Relaxed surfaces of Ba2AuBi (Fm-3m)

Miller indices refer to the conventional cell with roughly a = 8.3 Å. A slab's termination, or an adsorbate's site, needn't be the most stable one. Unless it was free, the lattice is the bulk crystal's, which may come from another functional.

A (111) slab (6 Au, 12 Ba and 6 Bi atoms), relaxed in r2SCAN+rVV10:
24
Lattice="5.8538 0 0 0 10.1391 0 0 0 30.1388" pbc="T T F"
Au 0 10.123 8.311
Ba 2.927 8.644 8.959
Ba 0 3.199 9.08
Bi 0 6.681 10.068
Bi 2.927 1.77 10.285
Ba 2.927 5.13 11.537
Ba 0 10.085 11.518
Au 0 3.387 12.585
Au 2.927 8.461 12.586
Ba 0 6.735 13.819
Ba 2.927 1.713 13.858
Bi 0 0 15.069
Bi 2.927 5.07 15.069
Ba 0 3.404 16.32
Ba 2.927 8.426 16.28
Au 2.927 1.678 17.553
Au 0 6.752 17.554
Ba 0 0.054 18.621
Ba 2.927 5.009 18.602
Bi 2.927 8.369 19.854
Bi 0 3.458 20.07
Ba 0 6.94 21.059
Ba 2.927 1.495 21.18
Au 0 0.016 21.828

A (111) slab (3 Au, 6 Ba and 3 Bi atoms), relaxed in r2SCAN+rVV10 with the first 4 atoms held:
12
Lattice="5.8538 0 0 -2.9269 5.0695 0 0 0 28.9439" pbc="T T F"
Ba 0 3.38 12.68
Bi 2.927 1.69 13.874
Ba 0 0 15.069
Au 0 3.38 16.264
Ba 0 0 8.059
Bi 0 3.38 8.846
Ba 2.927 1.69 10.43
Au 0 0 11.396
Ba 2.927 1.69 17.487
Bi 0 0 18.629
Ba 0 3.38 20.177
Au 2.927 1.69 20.64

A (110) slab (5 Au, 10 Ba and 5 Bi atoms), relaxed in r2SCAN+rVV10:
20
Lattice="5.8538 0 0 0 8.2785 0 0 0 27.5076" pbc="T T F"
Bi 0 4.139 7.82
Ba 2.927 2.095 7.933
Ba 2.927 6.184 7.933
Au 0 0 8.216
Au 2.927 4.139 10.697
Bi 2.927 0 10.808
Ba 0 2.088 10.819
Ba 0 6.19 10.819
Au 0 0 13.754
Ba 2.927 2.057 13.754
Bi 0 4.139 13.754
Ba 2.927 6.222 13.754
Bi 2.927 0 16.7
Ba 0 2.088 16.689
Ba 0 6.19 16.689
Au 2.927 4.139 16.811
Au 0 0 19.292
Ba 2.927 2.095 19.575
Ba 2.927 6.184 19.575
Bi 0 4.139 19.688

A (331) slab (14 Au, 28 Ba and 14 Bi atoms), relaxed in r2SCAN+rVV10:
56
Lattice="11.7076 0 0 2.9269 12.758 0 0 0 29.0945" pbc="T T F"
Au 2.927 12.648 8.294
Ba 5.697 10.883 8.377
Ba 11.86 10.887 8.375
Bi 8.78 8.97 8.689
Bi 2.922 8.717 8.77
Ba 11.635 6.844 9.304
Ba 5.914 6.852 9.332
Au 2.965 4.799 10.096
Au 8.76 4.792 10.104
Ba 11.727 2.581 10.164
Ba 5.834 2.727 10.314
Bi 2.998 0.682 10.746
Bi 8.708 0.711 10.727
Ba 2.916 11.418 11.281
Ba 8.792 11.379 11.325
Au 5.838 9.42 11.546
Au 11.724 9.4 11.548
Ba 2.926 7.413 12.129
Ba 8.784 7.454 12.11
Bi 11.685 5.359 12.535
Bi 5.882 5.396 12.613
Ba 2.913 3.38 13.144
Ba 8.795 3.348 13.162
Au 5.854 1.389 13.538
Au 11.712 1.373 13.524
Ba 5.861 12.101 14.096
Ba 11.701 12.13 14.112
Bi 2.916 10.086 14.526
Bi 8.792 10.058 14.568
Ba 5.846 8.043 14.998
Ba 11.714 8.014 14.982
Au 2.927 5.998 15.556
Au 8.776 6.013 15.57
Ba 11.693 4.038 15.932
Ba 5.867 4.006 15.951
Bi 2.899 1.99 16.481
Bi 8.803 2.027 16.56
Ba 2.924 12.69 16.984
Ba 8.782 12.732 16.965
Au 5.87 10.724 17.548
Au 11.691 10.744 17.547
Ba 8.792 8.726 17.813
Ba 2.916 8.766 17.769
Bi 5.782 6.704 18.348
Bi 11.78 6.675 18.368
Ba 2.946 4.659 18.781
Ba 8.761 4.805 18.93
Au 5.816 2.587 18.999
Au 11.728 2.594 18.991
Ba 2.867 0.535 19.762
Ba 8.853 0.542 19.791
Bi 8.786 11.427 20.325
Bi 2.927 11.175 20.405
Ba 6.011 9.262 20.718
Ba 11.555 9.257 20.72
Au 8.781 7.496 20.8

A (321) slab (10 Au, 20 Ba and 10 Bi atoms), relaxed in r2SCAN+rVV10:
40
Lattice="10.1391 0 0 3.3797 12.6456 0 0 0 25.7564" pbc="T T F"
Ba 4.944 9.785 7.808
Ba 8.245 3.618 8.05
Bi 6.451 6.553 7.973
Au 9.889 0.34 8.208
Ba 3.246 5.95 9.018
Bi 11.879 9.186 8.954
Ba 10.137 12.257 9.01
Au 5.181 2.824 9.361
Ba 8.613 8.346 9.981
Bi 6.865 11.612 10.04
Ba 1.794 2.053 10.102
Au 10.243 5.076 10.241
Au 5.102 8.134 10.985
Bi 8.43 1.865 11.121
Ba 6.642 5.042 11.349
Ba 3.41 11.292 11.323
Bi 3.23 4.495 12.316
Ba 11.936 7.779 12.298
Au 10.15 10.857 12.318
Ba 5.07 1.389 12.421
Ba 6.759 10.353 13.335
Au 1.679 0.885 13.438
Bi 8.599 7.248 13.44
Ba 10.032 3.963 13.458
Ba 8.419 0.45 14.434
Ba 5.187 6.7 14.408
Bi 3.399 9.877 14.635
Au 6.727 3.609 14.771
Au 11.725 6.667 15.516
Bi 4.964 0.131 15.716
Ba 10.034 9.689 15.654
Ba 3.216 3.396 15.775
Au 6.648 8.919 16.396
Ba 8.583 5.792 16.738
Ba 5.072 12.131 16.746
Bi 10.089 2.556 16.802
Au 12.079 11.402 17.548
Ba 3.584 8.124 17.707
Bi 5.378 5.19 17.784
Ba 6.885 1.958 17.949
